Relaxed surfaces of Sc7Zr11B34HgBi (P3m1)

Miller indices refer to the conventional cell with roughly a = 3.2 Å, c = 68.1 Å. A slab's termination, or an adsorbate's site, needn't be the most stable one. Unless it was free, the lattice is the bulk crystal's, which may come from another functional.

A (01-11) slab (136 B, 4 Bi, 4 Hg, 28 Sc and 44 Zr atoms), relaxed in r2SCAN with the first 98 atoms held:
216
Lattice="3.1691 0 0 -1.5845 68.1402 0 0 0 28.3104" pbc="T T F"
B 1.585 36.283 11.727
Zr 0 59.315 11.715
B 0 11.496 11.811
B 1.585 32.732 11.871
Zr 0 55.78 11.857
B 0 7.947 11.954
B 1.585 29.22 12.012
Sc 0 52.238 12
B 0 4.385 12.098
Zr 0 48.697 12.143
B 1.585 25.657 12.156
Bi 0 0.146 12.268
B 1.585 22.146 12.297
Zr 0 45.17 12.285
B 1.585 18.595 12.44
Sc 0 41.626 12.428
Hg 1.585 65.207 12.393
B 1.585 15.041 12.584
Zr 0 38.085 12.57
B 1.585 61.144 12.556
B 1.585 11.531 12.725
Zr 0 34.557 12.713
B 1.585 57.58 12.7
B 1.585 54.032 12.843
B 1.585 7.981 12.868
Sc 0 31.007 12.856
B 1.585 4.407 13.012
Zr 0 27.475 12.998
B 1.585 50.523 12.985
Sc 0 23.944 13.14
B 1.585 46.97 13.128
Zr 0 20.395 13.283
B 1.585 43.418 13.271
Zr 0 16.866 13.426
B 1.585 39.91 13.412
B 0 61.19 13.47
Sc 0 13.326 13.568
B 1.585 36.357 13.556
B 0 57.618 13.614
Zr 0 9.783 13.711
B 1.585 32.806 13.699
B 1.585 29.294 13.84
B 0 54.068 13.757
Zr 0 6.246 13.854
B 0 50.56 13.899
Sc 0 2.796 13.993
B 1.585 25.731 13.984
B 0 47.007 14.042
B 1.585 22.219 14.125
B 0 43.455 14.185
B 1.585 18.669 14.269
B 0 39.947 14.326
Sc 1.585 62.871 14.318
B 1.585 15.115 14.412
B 0 36.393 14.47
Zr 1.585 59.425 14.457
B 1.585 11.606 14.553
B 0 32.843 14.613
Zr 1.585 55.891 14.599
B 1.585 8.057 14.696
Sc 1.585 52.349 14.742
B 1.585 4.496 14.84
B 0 29.331 14.754
B 0 25.768 14.898
Zr 1.585 48.808 14.885
Bi 1.585 0.257 15.011
B 0 22.256 15.04
Zr 1.585 45.281 15.027
Hg 0 65.318 15.135
B 0 18.706 15.183
Sc 1.585 41.737 15.17
B 0 15.151 15.326
Zr 1.585 38.195 15.313
B 0 61.255 15.299
B 0 57.69 15.442
B 0 11.642 15.467
Zr 1.585 34.667 15.455
B 0 8.091 15.611
Sc 1.585 31.118 15.598
B 0 54.142 15.585
Zr 1.585 27.586 15.74
B 0 50.634 15.727
B 0 4.518 15.755
Sc 1.585 24.054 15.883
B 0 47.081 15.87
Zr 1.585 20.506 16.026
B 0 43.529 16.013
Zr 1.585 16.976 16.168
B 0 40.021 16.155
B 1.585 61.3 16.212
Sc 1.585 13.436 16.311
B 0 36.467 16.298
B 0 32.916 16.441
B 1.585 57.728 16.356
Zr 1.585 9.893 16.453
B 1.585 54.179 16.499
Zr 1.585 6.357 16.596
B 0 29.405 16.583
B 1.585 50.327 7.893
B 1.585 39.715 8.32
B 0 50.338 8.366
B 1.585 29.088 8.749
B 0 39.725 8.793
B 1.585 22.018 9.034
Zr 1.585 59.214 9.026
B 0 29.107 9.218
Zr 1.585 55.689 9.198
Sc 1.585 52.209 9.3
B 1.585 11.476 9.436
Zr 1.585 48.545 9.436
B 1.585 7.851 9.529
B 0 22.029 9.508
Zr 1.585 45.05 9.636
B 1.585 4.217 9.724
Sc 1.585 41.588 9.732
B 0 11.499 9.926
Zr 1.585 37.935 9.863
B 0 60.844 9.859
B 0 7.873 10.048
B 0 57.47 9.967
Zr 1.585 34.437 10.068
B 0 53.968 10.136
B 0 4.235 10.219
Sc 1.585 30.962 10.16
B 0 50.421 10.242
Zr 1.585 27.329 10.311
Sc 1.585 23.89 10.446
B 0 46.823 10.409
Zr 1.585 20.243 10.579
B 0 43.349 10.568
B 0 39.807 10.671
B 1.585 61.024 10.65
Zr 1.585 16.753 10.782
B 0 36.214 10.838
Sc 1.585 13.311 10.879
B 1.585 57.522 10.856
Zr 1.585 9.694 10.968
B 0 32.734 10.993
B 1.585 53.992 11.021
Zr 1.585 6.112 11.107
B 0 29.196 11.108
B 1.585 50.444 11.145
Sc 1.585 2.584 11.302
B 0 25.624 11.291
B 1.585 46.876 11.297
B 0 22.115 11.389
B 1.585 43.371 11.452
Sc 0 62.7 11.49
B 0 18.525 11.553
B 1.585 39.831 11.574
B 0 15.047 11.709
B 1.585 50.669 16.581
B 0 25.849 16.728
Sc 1.585 2.909 16.806
B 0 22.334 16.838
B 1.585 47.151 16.784
B 1.585 43.533 16.922
B 0 18.805 17.033
B 1.585 40.056 17.01
Sc 0 63.092 16.987
B 0 15.2 17.163
B 1.585 36.535 17.212
Zr 0 59.639 17.244
B 0 11.672 17.284
B 1.585 32.918 17.349
Zr 0 55.986 17.341
B 0 8.17 17.435
B 1.585 29.433 17.442
Sc 0 52.374 17.427
B 0 4.649 17.623
B 1.585 25.87 17.63
Zr 0 48.975 17.574
B 1.585 22.37 17.712
Zr 0 45.406 17.779
B 1.585 18.853 17.935
Sc 0 41.76 17.855
Zr 0 38.361 18.002
B 1.585 61.498 18.029
Hg 1.585 65.452 18.004
Bi 0 0.421 18.139
B 1.585 15.214 18.066
B 1.585 11.685 18.168
Zr 0 34.791 18.207
B 1.585 8.202 18.326
Sc 0 31.139 18.283
B 1.585 57.839 18.269
Zr 0 27.734 18.43
B 1.585 54.18 18.387
B 1.585 4.679 18.51
Sc 0 24.104 18.567
Zr 0 20.687 18.715
B 1.585 47.273 18.685
B 1.585 43.573 18.812
B 0 57.835 18.774
B 0 61.69 18.815
Zr 0 17.096 18.925
B 0 54.202 18.876
Sc 0 13.426 19
Zr 0 9.977 19.115
B 1.585 36.659 19.113
B 1.585 32.957 19.239
B 0 47.276 19.19
Zr 0 6.527 19.272
B 0 43.604 19.301
B 1.585 25.956 19.519
B 0 36.664 19.617
Sc 0 3.178 19.656
B 0 32.984 19.727
B 1.585 18.976 19.831
Sc 1.585 62.973 19.91
B 1.585 15.251 19.951
B 0 25.972 19.988
B 0 18.979 20.331
B 0 15.279 20.435
Hg 0 65.509 20.911
Bi 1.585 0.963 21.24

A (01-11) slab (136 B, 4 Bi, 4 Hg, 28 Sc and 44 Zr atoms), relaxed in r2SCAN with the first 98 atoms held:
216
Lattice="3.1691 0 0 -1.5845 68.1402 0 0 0 28.3104" pbc="T T F"
B 1.585 36.283 11.727
Zr 0 59.315 11.715
B 0 11.496 11.811
B 1.585 32.732 11.871
Zr 0 55.78 11.857
B 0 7.947 11.954
B 1.585 29.22 12.012
Sc 0 52.238 12
B 0 4.385 12.098
Zr 0 48.697 12.143
B 1.585 25.657 12.156
Bi 0 0.146 12.268
B 1.585 22.146 12.297
Zr 0 45.17 12.285
B 1.585 18.595 12.44
Sc 0 41.626 12.428
Hg 1.585 65.207 12.393
B 1.585 15.041 12.584
Zr 0 38.085 12.57
B 1.585 61.144 12.556
B 1.585 11.531 12.725
Zr 0 34.557 12.713
B 1.585 57.58 12.7
B 1.585 54.032 12.843
B 1.585 7.981 12.868
Sc 0 31.007 12.856
B 1.585 4.407 13.012
Zr 0 27.475 12.998
B 1.585 50.523 12.985
Sc 0 23.944 13.14
B 1.585 46.97 13.128
Zr 0 20.395 13.283
B 1.585 43.418 13.271
Zr 0 16.866 13.426
B 1.585 39.91 13.412
B 0 61.19 13.47
Sc 0 13.326 13.568
B 1.585 36.357 13.556
B 0 57.618 13.614
Zr 0 9.783 13.711
B 1.585 32.806 13.699
B 1.585 29.294 13.84
B 0 54.068 13.757
Zr 0 6.246 13.854
B 0 50.56 13.899
Sc 0 2.796 13.993
B 1.585 25.731 13.984
B 0 47.007 14.042
B 1.585 22.219 14.125
B 0 43.455 14.185
B 1.585 18.669 14.269
B 0 39.947 14.326
Sc 1.585 62.871 14.318
B 1.585 15.115 14.412
B 0 36.393 14.47
Zr 1.585 59.425 14.457
B 1.585 11.606 14.553
B 0 32.843 14.613
Zr 1.585 55.891 14.599
B 1.585 8.057 14.696
Sc 1.585 52.349 14.742
B 1.585 4.496 14.84
B 0 29.331 14.754
B 0 25.768 14.898
Zr 1.585 48.808 14.885
Bi 1.585 0.257 15.011
B 0 22.256 15.04
Zr 1.585 45.281 15.027
Hg 0 65.318 15.135
B 0 18.706 15.183
Sc 1.585 41.737 15.17
B 0 15.151 15.326
Zr 1.585 38.195 15.313
B 0 61.255 15.299
B 0 57.69 15.442
B 0 11.642 15.467
Zr 1.585 34.667 15.455
B 0 8.091 15.611
Sc 1.585 31.118 15.598
B 0 54.142 15.585
Zr 1.585 27.586 15.74
B 0 50.634 15.727
B 0 4.518 15.755
Sc 1.585 24.054 15.883
B 0 47.081 15.87
Zr 1.585 20.506 16.026
B 0 43.529 16.013
Zr 1.585 16.976 16.168
B 0 40.021 16.155
B 1.585 61.3 16.212
Sc 1.585 13.436 16.311
B 0 36.467 16.298
B 0 32.916 16.441
B 1.585 57.728 16.356
Zr 1.585 9.893 16.453
B 1.585 54.179 16.499
Zr 1.585 6.357 16.596
B 0 29.405 16.583
B 1.585 50.324 7.89
B 1.585 39.715 8.32
B 0 50.34 8.363
B 1.585 29.088 8.749
B 0 39.725 8.793
B 1.585 22.018 9.034
B 0 29.106 9.219
Zr 1.585 55.724 9.192
Sc 1.585 52.21 9.298
B 1.585 11.476 9.436
Zr 1.585 48.548 9.437
B 1.585 7.851 9.529
B 0 22.029 9.508
Zr 1.585 45.049 9.636
B 1.585 4.216 9.723
Sc 1.585 41.588 9.732
B 0 11.499 9.925
Zr 1.585 37.935 9.863
B 0 7.873 10.049
B 0 57.321 10.016
Zr 1.585 34.437 10.068
B 0 53.965 10.138
B 0 4.234 10.218
Sc 1.585 30.963 10.16
B 0 50.424 10.243
B 0 61.114 10.187
Zr 1.585 27.329 10.311
Sc 1.585 23.89 10.446
B 0 46.823 10.408
Zr 1.585 20.243 10.579
B 0 43.348 10.569
B 0 39.806 10.671
B 1.585 61.105 10.675
Zr 1.585 16.753 10.782
B 0 36.214 10.838
B 1.585 57.48 10.827
Sc 1.585 13.311 10.879
Zr 1.585 9.695 10.968
B 0 32.734 10.993
B 1.585 54 11.018
Zr 1.585 6.111 11.107
B 0 29.196 11.108
B 1.585 50.444 11.145
Sc 1.585 2.584 11.301
B 0 25.624 11.291
B 1.585 46.877 11.296
B 0 22.115 11.389
B 1.585 43.371 11.453
B 0 18.525 11.553
B 1.585 39.831 11.574
Sc 0 62.854 11.628
B 0 15.047 11.709
B 1.585 50.671 16.582
B 0 25.849 16.728
Sc 1.585 2.907 16.808
B 0 22.334 16.838
B 1.585 47.15 16.785
B 1.585 43.534 16.922
B 0 18.805 17.033
B 1.585 40.056 17.01
Zr 0 59.578 17.15
Sc 0 63.004 17.113
B 0 15.2 17.163
B 1.585 36.535 17.212
B 0 11.672 17.284
B 1.585 32.918 17.349
B 0 8.17 17.436
B 1.585 29.432 17.442
Sc 0 52.383 17.422
Zr 0 56.066 17.379
B 0 4.648 17.622
B 1.585 25.87 17.63
Zr 0 48.976 17.574
B 1.585 22.37 17.712
Zr 0 45.406 17.779
B 1.585 18.853 17.935
Sc 0 41.76 17.855
Zr 0 38.361 18.002
Hg 1.585 65.419 17.964
Bi 0 0.406 18.133
B 1.585 15.214 18.066
B 1.585 61.337 18.066
B 1.585 11.685 18.169
Zr 0 34.791 18.207
B 1.585 57.862 18.227
B 1.585 8.202 18.326
Sc 0 31.139 18.283
Zr 0 27.734 18.43
B 1.585 54.219 18.391
B 1.585 4.68 18.51
Sc 0 24.104 18.567
Zr 0 20.687 18.715
B 1.585 47.274 18.686
B 1.585 43.573 18.812
Zr 0 17.096 18.925
B 0 54.22 18.866
B 0 61.405 18.945
Sc 0 13.426 19
B 0 58.031 19.015
Zr 0 9.977 19.115
B 1.585 36.659 19.113
B 1.585 32.957 19.239
B 0 47.278 19.19
Zr 0 6.526 19.272
B 0 43.604 19.301
B 1.585 25.956 19.519
Sc 0 3.172 19.648
B 0 36.664 19.617
B 0 32.984 19.727
B 1.585 18.976 19.831
Zr 1.585 59.612 19.862
Sc 1.585 63.06 19.854
B 1.585 15.251 19.951
B 0 25.972 19.988
B 0 18.979 20.332
B 0 15.279 20.435
Hg 0 65.583 20.884
Bi 1.585 0.948 21.231

A (01-18) slab (136 B, 4 Bi, 4 Hg, 28 Sc and 44 Zr atoms), relaxed in r2SCAN with the first 119 atoms held:
216
Lattice="3.1691 0 0 0 71.5375 0 0 0 29.0539" pbc="T T F"
Zr 0 4.054 11.734
B 0 9.685 11.841
Zr 1.585 48.701 11.755
Bi 0 69.29 11.844
B 1.585 24.544 11.855
B 1.585 54.308 11.869
Sc 1.585 30.167 11.965
B 1.585 6.025 12.06
B 1.585 35.788 12.074
B 0 50.686 12.076
Sc 1.585 11.64 12.172
Zr 0 56.29 12.191
B 1.585 17.256 12.283
B 0 32.125 12.294
B 0 61.934 12.294
Zr 0 37.75 12.403
B 0 13.59 12.504
B 0 43.357 12.517
B 1.585 58.25 12.521
Zr 0 19.216 12.612
B 0 24.825 12.726
B 1.585 39.735 12.724
Sc 1.585 63.781 12.66
Sc 0 0.768 12.794
Zr 1.585 45.341 12.838
Hg 0 66.357 12.79
B 0 6.303 12.932
B 1.585 21.199 12.934
B 1.585 50.967 12.947
Zr 1.585 26.802 13.05
B 1.585 2.633 13.154
B 1.585 32.406 13.165
B 0 47.301 13.168
Zr 1.585 8.265 13.26
Sc 0 52.916 13.279
B 1.585 13.87 13.375
B 0 28.78 13.373
B 0 58.531 13.391
Zr 0 34.39 13.486
B 0 10.248 13.582
B 0 40.015 13.595
B 1.585 54.87 13.611
Zr 0 15.854 13.696
Zr 1.585 60.499 13.718
B 0 21.48 13.805
B 1.585 36.35 13.816
Sc 1.585 41.966 13.927
B 0 2.899 14.029
B 1.585 17.817 14.025
B 1.585 47.582 14.038
B 0 62.487 14.038
Sc 1.585 23.439 14.134
B 1.585 29.061 14.244
Zr 1.585 4.897 14.346
B 0 43.919 14.259
Zr 0 49.543 14.367
B 1.585 10.527 14.453
B 0 25.387 14.467
B 0 55.151 14.481
Bi 1.585 70.133 14.456
Sc 0 31.009 14.577
B 0 6.867 14.672
B 0 36.631 14.686
B 1.585 51.528 14.688
Sc 0 12.482 14.784
Zr 1.585 57.132 14.803
B 0 18.098 14.895
B 1.585 32.968 14.906
B 1.585 62.776 14.906
Zr 1.585 38.592 15.015
B 1.585 14.432 15.116
B 1.585 44.199 15.129
B 0 59.092 15.133
Zr 1.585 20.059 15.224
B 1.585 25.667 15.338
B 0 40.577 15.336
Sc 0 64.623 15.272
Sc 1.585 1.611 15.406
Hg 1.585 67.2 15.402
B 1.585 7.145 15.544
B 0 22.041 15.546
Zr 0 46.184 15.45
B 0 51.809 15.559
Zr 0 27.644 15.662
B 0 3.475 15.766
B 0 33.248 15.777
B 1.585 48.144 15.78
Zr 0 9.108 15.872
Sc 1.585 53.758 15.892
B 0 14.713 15.987
B 1.585 29.623 15.985
B 1.585 59.374 16.003
Zr 1.585 35.232 16.098
B 1.585 11.09 16.194
B 1.585 40.858 16.207
B 0 55.712 16.223
Zr 1.585 16.697 16.308
Zr 0 61.341 16.33
B 1.585 22.322 16.417
B 0 37.192 16.428
Sc 0 42.808 16.539
B 1.585 3.742 16.641
B 0 18.66 16.637
B 1.585 63.33 16.65
Sc 0 24.281 16.746
B 0 48.424 16.65
B 0 29.903 16.856
B 1.585 44.761 16.871
Zr 0 5.739 16.958
Zr 1.585 50.386 16.979
B 0 11.37 17.065
B 1.585 26.229 17.079
B 1.585 55.993 17.093
Bi 0 70.975 17.068
Sc 1.585 31.851 17.189
B 1.585 7.71 17.284
B 1.585 37.473 17.298
B 0 52.371 17.3
Sc 1.585 13.325 17.396
Zr 1.585 43.75 7.701
B 1.585 38.245 7.85
B 0 45.507 8.066
B 1.585 1.099 8.262
B 0 38.373 8.298
Zr 0 32.752 8.352
B 0 27.228 8.517
Zr 0 14.254 8.56
B 0 1.235 8.712
B 0 8.77 8.703
B 1.585 34.502 8.724
Sc 1.585 40.425 8.732
B 1.585 45.904 8.76
B 1.585 16.016 8.924
B 1.585 27.37 8.965
Zr 1.585 3.316 9.108
B 0 42.32 9.086
Zr 0 47.905 9.119
B 1.585 8.901 9.156
Sc 0 29.414 9.38
B 0 34.876 9.447
B 0 5.104 9.559
Sc 0 10.94 9.592
B 0 16.409 9.621
B 1.585 49.702 9.584
B 1.585 31.342 9.725
Zr 1.585 36.841 9.773
B 1.585 12.83 9.943
B 1.585 42.589 9.918
Zr 1.585 18.4 9.991
B 0 38.919 10.107
Sc 1.585 71.416 10.194
B 1.585 5.449 10.28
Zr 0 44.52 10.285
B 0 50.09 10.32
B 0 20.206 10.439
B 0 1.796 10.532
Zr 0 25.938 10.489
B 1.585 46.491 10.532
Zr 0 7.383 10.63
B 0 31.601 10.56
Sc 1.585 52.132 10.618
B 0 13.095 10.774
B 1.585 27.956 10.766
Zr 1.585 33.539 10.942
B 1.585 9.438 10.97
B 1.585 39.184 10.968
Zr 1.585 15.027 11.144
B 1.585 20.598 11.174
B 0 35.491 11.213
B 0 53.939 11.19
Sc 0 41.134 11.303
B 1.585 2.082 11.392
B 0 16.992 11.403
B 0 46.78 11.392
Sc 0 22.574 11.515
B 0 28.213 11.63
B 1.585 43.08 11.668
B 1.585 61.739 11.771
B 1.585 19.055 17.386
B 0 44.943 17.392
Zr 0 57.979 17.381
B 0 63.639 17.509
B 0 33.825 17.604
Zr 0 39.323 17.565
B 0 15.295 17.816
Zr 0 20.848 17.828
B 1.585 59.909 17.775
B 0 26.489 17.942
Sc 1.585 65.488 17.941
B 0 8.093 18.04
B 1.585 52.742 17.982
Sc 0 2.494 18.07
B 1.585 33.989 18.077
Hg 0 68.033 18.116
B 1.585 22.845 18.177
Zr 1.585 28.509 18.223
B 1.585 15.451 18.288
Zr 1.585 9.874 18.408
Sc 0 54.547 18.551
B 0 60.204 18.633
B 0 23.197 18.84
B 1.585 56.599 18.835
Zr 1.585 62.195 18.896
B 0 64.133 19.303
Sc 1.585 24.957 19.381
B 0 56.993 19.561
B 0 27.066 19.752
Zr 1.585 58.778 20.038
Bi 1.585 0.703 20.117
B 1.585 64.435 20.132
B 1.585 27.198 20.191
B 0 60.779 20.415
Sc 0 66.262 20.586
Hg 1.585 68.954 20.858
B 1.585 61.174 21.107
Zr 0 62.934 21.496

A (10-13) slab (136 B, 4 Bi, 4 Hg, 28 Sc and 44 Zr atoms), relaxed in r2SCAN with the first 132 atoms held:
216
Lattice="3.1691 0 0 1.5845 68.5809 0 0 0 30.1272" pbc="T T F"
Sc 3.169 1.241 11.76
B 3.169 17.194 11.846
Zr 3.169 47.506 11.826
B 1.585 10.066 11.906
Zr 1.585 26.09 12.001
B 1.585 56.405 11.981
Hg 3.169 64.093 11.989
B 1.585 42.114 12.096
Zr 3.169 4.669 12.175
B 3.169 34.988 12.155
B 1.585 13.553 12.328
B 3.169 20.722 12.273
Sc 3.169 51.024 12.251
Sc 1.585 29.6 12.425
B 1.585 59.955 12.41
Bi 3.169 67.152 12.359
B 1.585 45.643 12.522
Zr 3.169 8.182 12.6
B 3.169 38.519 12.582
B 3.169 24.211 12.695
Zr 3.169 54.543 12.677
B 1.585 17.084 12.755
B 1.585 2.783 12.868
Zr 1.585 33.127 12.852
B 1.585 49.174 12.949
Sc 3.169 11.702 13.025
B 3.169 42.004 13.004
B 3.169 27.751 13.123
Zr 3.169 58.055 13.102
B 1.585 20.612 13.181
B 1.585 6.321 13.296
Zr 1.585 36.632 13.276
B 3.169 45.533 13.43
B 1.585 52.659 13.371
Zr 3.169 15.22 13.451
B 3.169 31.241 13.545
Sc 3.169 61.478 13.516
B 1.585 24.101 13.603
B 1.585 9.847 13.723
Sc 1.585 40.151 13.701
B 3.169 2.658 13.775
B 1.585 56.185 13.797
Zr 3.169 18.727 13.875
B 3.169 49.064 13.857
B 1.585 27.641 14.031
B 3.169 34.769 13.972
B 1.585 13.334 14.144
Zr 1.585 43.672 14.127
B 3.169 6.209 14.204
B 1.585 59.726 14.225
Sc 3.169 22.252 14.301
B 3.169 52.549 14.279
B 3.169 38.299 14.399
Sc 1.585 0.911 14.485
B 1.585 31.131 14.453
B 3.169 9.737 14.631
B 1.585 16.865 14.571
Zr 1.585 47.176 14.551
Zr 3.169 25.761 14.725
B 3.169 56.076 14.705
Hg 1.585 63.763 14.714
B 3.169 41.785 14.82
Zr 1.585 4.339 14.899
B 1.585 34.659 14.88
B 1.585 20.392 14.998
Sc 1.585 50.694 14.976
B 3.169 13.224 15.052
Sc 3.169 29.271 15.15
B 3.169 59.625 15.135
Bi 1.585 66.823 15.084
B 3.169 45.314 15.247
Zr 1.585 7.853 15.324
B 1.585 38.189 15.307
B 1.585 23.882 15.42
Zr 1.585 54.214 15.402
B 3.169 16.755 15.479
B 3.169 2.453 15.593
Zr 3.169 32.797 15.576
Sc 1.585 11.373 15.75
B 1.585 41.675 15.728
B 3.169 48.844 15.674
B 1.585 27.422 15.848
Zr 1.585 57.725 15.826
B 3.169 20.283 15.906
B 3.169 5.992 16.021
Zr 3.169 36.302 16
B 3.169 52.33 16.095
Zr 1.585 14.89 16.175
B 1.585 45.204 16.155
Sc 1.585 61.149 16.24
B 3.169 23.772 16.328
B 1.585 30.911 16.27
B 3.169 9.518 16.447
Sc 3.169 39.821 16.426
B 1.585 2.329 16.499
B 3.169 55.855 16.522
Zr 1.585 18.397 16.599
B 1.585 48.734 16.582
B 1.585 34.439 16.696
B 3.169 27.312 16.756
B 1.585 5.879 16.929
B 3.169 13.004 16.869
Zr 3.169 43.342 16.852
Sc 1.585 21.923 17.026
B 1.585 52.22 17.004
B 3.169 59.397 16.95
B 1.585 37.97 17.123
Sc 3.169 0.582 17.21
B 3.169 30.801 17.178
B 3.169 16.535 17.296
Zr 3.169 46.847 17.275
B 1.585 9.407 17.355
B 1.585 55.746 17.43
Hg 3.169 63.434 17.438
Zr 1.585 25.431 17.45
B 1.585 41.455 17.545
Zr 3.169 4.01 17.624
B 3.169 34.329 17.605
B 3.169 20.063 17.722
Sc 3.169 50.365 17.701
B 1.585 12.894 17.777
Bi 3.169 66.493 17.808
Sc 1.585 28.941 17.874
B 1.585 59.296 17.859
Zr 3.169 7.523 18.049
B 3.169 37.86 18.032
B 1.585 44.984 17.972
B 3.169 23.552 18.144
Zr 3.169 53.884 18.126
B 1.585 16.425 18.204
B 1.585 2.124 18.317
Zr 1.585 32.468 18.301
B 1.585 49.778 7.886
B 3.169 49.714 8.341
B 1.585 10.458 8.663
B 3.169 10.396 9.117
Zr 1.585 47.722 9.117
B 1.585 60.315 9.146
B 3.169 38.889 9.337
Sc 1.585 51.411 9.584
B 3.169 60.249 9.632
B 1.585 38.829 9.794
Zr 1.585 8.402 9.895
B 1.585 21.011 9.931
B 3.169 46.044 9.894
Zr 1.585 54.847 10.048
B 3.169 49.488 10.219
Sc 1.585 12.09 10.354
B 3.169 20.945 10.402
Zr 1.585 58.337 10.402
B 3.169 3.082 10.469
Zr 3.169 36.841 10.576
B 3.169 6.746 10.666
B 1.585 28.028 10.725
B 1.585 45.827 10.656
B 3.169 53.017 10.693
Zr 1.585 15.53 10.822
Sc 1.585 61.855 10.805
B 1.585 3.02 10.968
B 3.169 10.172 10.999
Sc 3.169 40.538 11.024
B 1.585 49.371 11.115
B 3.169 56.477 11.093
Zr 1.585 19.016 11.178
B 3.169 27.971 11.214
B 1.585 35.177 11.361
Zr 3.169 44.02 11.43
B 1.585 6.551 11.454
B 3.169 13.693 11.461
B 3.169 60.051 11.499
Sc 1.585 22.634 11.626
B 1.585 52.904 11.57
B 1.585 38.618 11.677
Sc 3.169 10.963 18.41
B 3.169 27.101 18.544
B 3.169 41.357 18.451
Zr 3.169 57.438 18.506
B 1.585 19.961 18.576
Zr 1.585 35.954 18.695
B 1.585 5.68 18.822
B 3.169 44.795 18.767
Zr 3.169 14.576 18.915
B 1.585 51.967 18.901
B 1.585 23.437 19.042
B 3.169 30.606 19.012
Sc 3.169 60.824 18.969
Sc 1.585 39.435 19.103
B 3.169 1.989 19.2
Zr 3.169 18.131 19.28
B 1.585 55.587 19.326
B 1.585 27 19.419
B 3.169 51.933 19.409
B 3.169 34.147 19.469
B 3.169 5.421 19.585
B 1.585 12.607 19.645
Zr 1.585 43.133 19.552
Sc 3.169 21.544 19.692
B 3.169 55.503 19.827
B 1.585 30.49 19.908
Sc 1.585 0.281 20.022
B 3.169 12.555 20.133
B 1.585 16.271 20.106
Zr 3.169 25.162 20.119
B 1.585 33.932 20.232
Zr 1.585 3.732 20.271
B 3.169 41.144 20.333
Hg 1.585 63.162 20.329
Sc 3.169 28.569 20.537
B 3.169 16.2 20.607
B 1.585 41.084 20.791
B 1.585 23.23 20.919
Zr 3.169 32.259 21.01
Bi 1.585 66.382 21.116
B 3.169 23.175 21.383
B 1.585 30.266 21.787
B 3.169 30.201 22.241
